Relaxed structures: TlCdF2Cl

One point defect at a time was put into TlCdF2Cl: Cd vacancy; H interstitial. The perfect cell has 30 atoms. Its lattice was held, and the atoms relaxed.

A neutral Cd vacancy in TlCdF2Cl (P4mm), 30-atom cell, relaxed in r2SCAN+rVV10:
29
Lattice="-0.0464 6.2415 5.3077 -6.2877 0 5.2531 9.3155 -3.1208 5.3895" pbc="T T T"
Tl -0.017 0.049 0.28
Cd -3.197 0.024 3.498
Cd -0.17 3.095 3.458
F 4.728 -1.754 3.812
F 1.633 1.845 3.798
F -1.603 1.465 3.96
Tl 5.988 -0.036 5.199
Tl 0.047 -0.064 5.649
Tl -3.245 3.165 5.752
Cl 0.121 3.134 6.175
Cl 3.075 0.726 6.347
Cd 6.208 3.045 8.745
Cd 0 3.174 8.686
F 1.605 -1.612 8.895
Cd 3.075 0.064 8.852
F -4.679 4.534 8.896
F -1.849 4.506 8.867
F -1.784 1.856 8.974
F 1.518 1.626 9.089
F 4.609 -1.543 9.269
F 4.743 1.43 9.337
F 7.709 1.559 9.321
F 1.241 4.793 9.289
Tl -3.208 3.024 10.152
Tl 2.995 3.508 10.668
Cl -0.367 3.011 11.484
Cl -3.234 5.091 11.5
Cl 2.827 0.078 11.607
Cl 6.198 3.184 11.679

A neutral Cd vacancy in TlCdF2Cl (P4mm), 30-atom cell, relaxed in rVV10:
29
Lattice="-0.0477 6.2976 5.4597 -6.3451 0 5.4046 9.3983 -3.1488 5.5423" pbc="T T T"
Tl 0.064 0.039 0.273
Cd -3.229 0.06 3.404
Cd -0.15 3.167 3.506
F 4.883 -1.657 3.922
F 1.647 1.907 3.904
F -1.636 1.503 3.996
Tl 6.132 -0.016 5.437
Tl -0.126 -0.098 5.814
Tl -3.285 3.147 5.792
Cl -0.084 3.119 6.351
Cl 3.053 0.541 6.464
Cl 3.004 4.731 6.863
Cd 6.289 3.108 8.926
Cd -0.016 3.256 8.869
Cd 3.099 0.086 9.014
F 1.664 -1.62 9.23
F 1.492 1.639 9.299
F -1.777 1.899 9.282
F -4.742 4.697 9.345
F -1.878 4.651 9.359
F 4.661 -1.551 9.491
F 4.76 1.488 9.508
F 1.185 4.902 9.539
F 7.795 1.599 9.563
Tl -3.234 3 10.543
Tl 3.039 3.559 10.851
Cl -0.217 3.02 11.814
Cl 2.921 0.135 11.939
Cl 6.271 3.141 11.926

A neutral H interstitial in TlCdF2Cl (P4mm), 30-atom cell, relaxed in r2SCAN+rVV10:
31
Lattice="-0.0464 6.2415 5.3077 -6.2877 0 5.2531 9.3155 -3.1208 5.3895" pbc="T T T"
Tl -0.122 0.01 1.613
Cd -3.251 0.016 3.436
Cd 3.052 0.04 3.487
Cd 0 3.163 3.483
F -1.625 1.627 3.575
F 1.302 1.377 3.691
F 4.882 -1.116 3.758
Tl -0.187 0.059 5.591
Tl 2.999 3.151 5.637
Tl 6.032 0.056 5.872
Cl -3.308 0.099 6.146
Cl 2.892 -0.057 6.233
Cl -0.176 3.177 6.181
Cd 2.914 -0.086 8.799
Cd -0.147 3.072 8.772
Cd 5.833 3.202 8.819
F 4.704 -1.386 8.895
F 8.026 1.908 8.888
F -4.541 4.457 8.94
F 1.525 4.582 8.867
F -1.512 4.878 8.943
F 4.356 1.585 8.96
F 1.857 -2.091 9.061
F 1.228 1.338 9.104
F -1.912 1.79 9.096
Tl 6.027 0.018 10.709
Tl 2.892 3.071 10.778
Cl 2.969 -0.023 11.54
Cl -0.131 3.208 11.508
Cl 6.06 3.128 11.551
H 1.949 3.029 14.262

A neutral H interstitial in TlCdF2Cl (P4mm), 30-atom cell, relaxed in rVV10:
31
Lattice="-0.0477 6.2976 5.4597 -6.3451 0 5.4046 9.3983 -3.1488 5.5423" pbc="T T T"
Tl -0.12 0.013 1.562
Cd -3.27 0.022 3.499
Cd 0.017 3.184 3.549
Cd 3.091 0.035 3.558
F 1.246 1.298 3.737
F -1.689 1.708 3.68
F 4.973 -1.085 3.901
Tl -0.189 0.062 5.737
Tl 3.007 3.178 5.842
Tl 6.107 0.049 6.094
Cl -3.322 0.08 6.321
Cl 2.913 -0.037 6.424
Cl -0.175 3.19 6.353
Cd 2.938 -0.066 9.026
Cd -0.148 3.092 8.996
Cd 5.887 3.255 9.046
F 4.749 -1.377 9.144
F 8.057 1.899 9.118
F 1.66 4.503 9.122
F -1.448 4.988 9.144
F -4.567 4.494 9.22
F 4.351 1.675 9.26
F -1.996 1.87 9.333
F 1.907 -2.138 9.392
F 1.183 1.295 9.403
Tl 6.093 0.004 11.045
Tl 2.896 3.106 11.161
Cl 2.997 -0.022 11.87
Cl 6.092 3.149 11.864
Cl -0.182 3.243 11.855
H 1.975 3.042 14.693
